Relaxed structures from a DFT study of the reaction SiH2Cl2(g) → SiH2Cl* + Cl* (dissociative adsorption) at the two atoms of one dimer (bare Ge and bare Ge) on otherwise H-covered Si(001)-2×1

They can include metastable forms and reference structures, such as a clean host or a free molecule. Learned potentials proposed many of the starting structures, and made any amorphous part.

A slab (Cl2Ge2H48Si111), relaxed in r2SCAN+rVV10 with the first 64 atoms held:
163
Lattice="15.3748 0 0 0 15.3748 0 0 0 27.5" pbc="T T F"
H 1.922 0.789 6
H 5.766 0.789 6
H 9.609 0.789 6
H 13.453 0.789 6
H 1.922 3.055 6
H 5.766 3.055 6
H 9.609 3.055 6
H 13.453 3.055 6
H 1.922 4.633 6
H 5.766 4.633 6
H 9.609 4.633 6
H 13.453 4.633 6
H 1.922 6.899 6
H 5.766 6.899 6
H 9.609 6.899 6
H 13.453 6.899 6
H 1.922 8.476 6
H 5.766 8.476 6
H 9.609 8.476 6
H 13.453 8.476 6
H 1.922 10.742 6
H 5.766 10.742 6
H 9.609 10.742 6
H 13.453 10.742 6
H 1.922 12.32 6
H 5.766 12.32 6
H 9.609 12.32 6
H 13.453 12.32 6
H 1.922 14.586 6
H 5.766 14.586 6
H 9.609 14.586 6
H 13.453 14.586 6
Si 1.922 1.922 6.968
Si 5.766 1.922 6.968
Si 9.609 1.922 6.968
Si 13.453 1.922 6.968
Si 1.922 5.766 6.968
Si 5.766 5.766 6.968
Si 9.609 5.766 6.968
Si 13.453 5.766 6.968
Si 1.922 9.609 6.968
Si 5.766 9.609 6.968
Si 9.609 9.609 6.968
Si 13.453 9.609 6.968
Si 1.922 13.453 6.968
Si 5.766 13.453 6.968
Si 9.609 13.453 6.968
Si 13.453 13.453 6.968
Si 0 1.922 8.327
Si 3.844 1.922 8.327
Si 7.687 1.922 8.327
Si 11.531 1.922 8.327
Si 0 5.766 8.327
Si 3.844 5.766 8.327
Si 7.687 5.766 8.327
Si 11.531 5.766 8.327
Si 0 9.609 8.327
Si 3.844 9.609 8.327
Si 7.687 9.609 8.327
Si 11.531 9.609 8.327
Si 0 13.453 8.327
Si 3.844 13.453 8.327
Si 7.687 13.453 8.327
Si 11.531 13.453 8.327
Si 3.877 0 9.685
Si 7.656 0 9.684
Si 11.567 0 9.683
Si 15.344 0 9.683
Si 3.872 3.842 9.682
Si 7.655 3.844 9.684
Si 11.565 3.844 9.685
Si 15.339 3.844 9.685
Si 3.874 7.687 9.683
Si 7.66 7.688 9.685
Si 11.569 7.687 9.686
Si 15.339 7.687 9.685
Si 3.872 11.532 9.682
Si 7.655 11.531 9.684
Si 11.566 11.53 9.685
Si 15.339 11.531 9.685
Si 1.923 0 10.958
Si 9.611 0.001 10.955
Si 1.919 3.843 10.958
Si 9.608 3.843 10.959
Si 1.92 7.687 10.958
Si 9.613 7.688 10.962
Si 1.919 11.531 10.958
Si 9.609 11.533 10.958
Si 5.767 0.001 11.126
Si 13.456 0 11.124
Si 5.762 3.837 11.119
Si 13.452 3.848 11.13
Si 5.768 7.687 11.119
Si 13.455 7.687 11.134
Si 5.762 11.537 11.119
Si 13.452 11.525 11.131
Si 1.922 1.922 12.274
Si 9.614 1.92 12.274
Si 1.918 5.765 12.274
Si 9.648 5.767 12.282
Si 1.919 9.609 12.275
Si 9.65 9.61 12.282
Si 1.922 13.453 12.274
Si 9.614 13.456 12.271
Si 5.767 1.922 12.53
Si 13.455 1.921 12.524
Si 5.75 5.762 12.513
Si 13.439 5.766 12.538
Si 5.751 9.612 12.513
Si 13.438 9.608 12.541
Si 5.766 13.453 12.528
Si 13.455 13.453 12.524
Si 7.782 5.7 13.739
Si 7.784 9.67 13.737
Si 0.11 1.922 13.767
Si 3.735 1.921 13.768
Si 7.802 1.917 13.767
Si 11.428 1.922 13.766
Si 0.105 5.767 13.767
Si 3.73 5.764 13.768
Si 11.428 5.823 13.811
Si 11.427 9.545 13.816
Si 0.105 9.607 13.767
Si 3.731 9.611 13.769
Si 0.11 13.452 13.768
Si 3.735 13.453 13.768
Si 7.801 13.46 13.763
Si 11.427 13.452 13.764
Ge 8.691 7.684 14.699
Si 0.718 0 14.986
Si 3.126 0 14.988
Si 8.413 -0.001 14.988
Si 10.821 -0.001 14.984
Si 0.716 3.845 14.986
Si 3.124 3.842 14.988
Si 8.439 3.825 14.992
Si 10.847 3.857 14.975
Si 0.718 7.687 14.987
Si 3.127 7.687 14.987
Si 0.716 11.529 14.986
Si 3.125 11.532 14.989
Si 10.846 11.518 14.972
Si 8.436 11.551 14.985
Ge 11.105 7.68 15.395
H 0.184 -0.001 16.381
H 3.662 0 16.381
H 0.183 3.843 16.381
H 3.663 3.846 16.381
H 11.358 3.834 16.379
H 7.882 3.851 16.376
H 0.188 7.687 16.383
H 3.668 7.686 16.379
H 0.183 11.531 16.381
H 3.664 11.53 16.382
H 7.875 11.531 16.371
H 11.355 11.55 16.378
H 7.875 15.371 16.381
H 11.354 15.373 16.379
Cl 7.336 7.731 17.178
H 9.466 9.661 17.468
Si 8.881 8.588 18.286
H 9.802 7.512 18.668
Cl 8.032 9.391 19.954

A slab (Cl2Ge2H48Si111), relaxed in r2SCAN+rVV10 with the first 64 atoms held:
163
Lattice="15.3748 0 0 0 15.3748 0 0 0 27.5" pbc="T T F"
H 1.922 0.789 6
H 5.766 0.789 6
H 9.609 0.789 6
H 13.453 0.789 6
H 1.922 3.055 6
H 5.766 3.055 6
H 9.609 3.055 6
H 13.453 3.055 6
H 1.922 4.633 6
H 5.766 4.633 6
H 9.609 4.633 6
H 13.453 4.633 6
H 1.922 6.899 6
H 5.766 6.899 6
H 9.609 6.899 6
H 13.453 6.899 6
H 1.922 8.476 6
H 5.766 8.476 6
H 9.609 8.476 6
H 13.453 8.476 6
H 1.922 10.742 6
H 5.766 10.742 6
H 9.609 10.742 6
H 13.453 10.742 6
H 1.922 12.32 6
H 5.766 12.32 6
H 9.609 12.32 6
H 13.453 12.32 6
H 1.922 14.586 6
H 5.766 14.586 6
H 9.609 14.586 6
H 13.453 14.586 6
Si 1.922 1.922 6.968
Si 5.766 1.922 6.968
Si 9.609 1.922 6.968
Si 13.453 1.922 6.968
Si 1.922 5.766 6.968
Si 5.766 5.766 6.968
Si 9.609 5.766 6.968
Si 13.453 5.766 6.968
Si 1.922 9.609 6.968
Si 5.766 9.609 6.968
Si 9.609 9.609 6.968
Si 13.453 9.609 6.968
Si 1.922 13.453 6.968
Si 5.766 13.453 6.968
Si 9.609 13.453 6.968
Si 13.453 13.453 6.968
Si 0 1.922 8.327
Si 3.844 1.922 8.327
Si 7.687 1.922 8.327
Si 11.531 1.922 8.327
Si 0 5.766 8.327
Si 3.844 5.766 8.327
Si 7.687 5.766 8.327
Si 11.531 5.766 8.327
Si 0 9.609 8.327
Si 3.844 9.609 8.327
Si 7.687 9.609 8.327
Si 11.531 9.609 8.327
Si 0 13.453 8.327
Si 3.844 13.453 8.327
Si 7.687 13.453 8.327
Si 11.531 13.453 8.327
Si 3.879 0 9.685
Si 7.655 0 9.684
Si 11.566 0 9.681
Si 15.344 -0.001 9.682
Si 3.875 3.844 9.685
Si 7.65 3.845 9.686
Si 11.558 3.845 9.685
Si 15.34 3.844 9.683
Si 3.876 7.686 9.686
Si 7.659 7.687 9.687
Si 11.566 7.686 9.685
Si 15.34 7.687 9.684
Si 3.875 11.532 9.683
Si 7.653 11.531 9.684
Si 11.564 11.532 9.681
Si 15.34 11.532 9.682
Si 1.923 0 10.958
Si 9.612 0 10.954
Si 1.921 3.844 10.959
Si 9.601 3.847 10.962
Si 1.921 7.685 10.959
Si 9.612 7.687 10.965
Si 1.92 11.533 10.954
Si 9.608 11.535 10.953
Si 5.768 0 11.129
Si 5.763 3.843 11.131
Si 13.451 3.843 11.121
Si 5.769 7.683 11.128
Si 13.455 7.687 11.128
Si 5.764 11.532 11.126
Si 13.452 11.531 11.121
Si 13.457 15.373 11.12
Si 1.922 1.921 12.273
Si 9.615 1.92 12.27
Si 1.921 5.764 12.279
Si 9.641 5.771 12.295
Si 1.915 9.611 12.269
Si 9.652 9.613 12.276
Si 1.923 13.452 12.274
Si 9.616 13.454 12.271
Si 5.768 1.922 12.535
Si 13.455 1.918 12.517
Si 5.755 5.767 12.539
Si 13.436 5.759 12.522
Si 5.757 9.605 12.525
Si 13.435 9.616 12.522
Si 5.769 13.451 12.532
Si 13.454 13.453 12.52
Si 0.092 9.617 13.749
Si 7.797 9.659 13.749
Si 0.107 1.919 13.762
Si 3.733 1.922 13.769
Si 7.807 1.915 13.767
Si 11.431 1.92 13.759
Si 7.783 5.709 13.786
Si 0.092 5.757 13.752
Si 3.726 5.764 13.79
Si 11.437 5.82 13.804
Si 3.723 9.61 13.769
Si 11.435 9.552 13.802
Si 11.429 13.449 13.763
Si 0.109 13.453 13.764
Si 3.735 13.453 13.769
Si 7.805 13.453 13.767
Ge 8.777 7.687 14.684
Si 0.715 -0.001 14.984
Si 3.124 0 14.987
Si 10.826 -0.001 14.98
Si 0.704 3.843 14.983
Si 3.111 3.836 14.996
Si 8.457 3.813 14.999
Si 10.862 3.854 14.971
Si 0.667 7.688 14.964
Si 3.064 7.694 14.972
Si 0.71 11.528 14.983
Si 3.118 11.532 14.988
Si 8.444 11.545 14.99
Si 10.853 11.514 14.974
Si 8.417 15.371 14.987
Ge 11.151 7.686 15.384
H 5.85 8.597 15.948
H 0.179 -0.001 16.378
H 3.659 0 16.381
H 11.362 0.001 16.374
H 0.166 3.842 16.375
H 3.635 3.823 16.393
H 7.921 3.812 16.39
H 11.379 3.827 16.372
H 0.145 7.69 16.362
H 3.52 7.718 16.396
H 0.175 11.527 16.376
H 3.656 11.525 16.382
H 7.883 11.524 16.374
H 11.368 11.538 16.376
H 7.881 15.371 16.381
Cl 5.849 5.996 17.214
Si 6.05 8.026 17.293
Cl 7.988 8.449 17.817
H 5.149 8.577 18.317
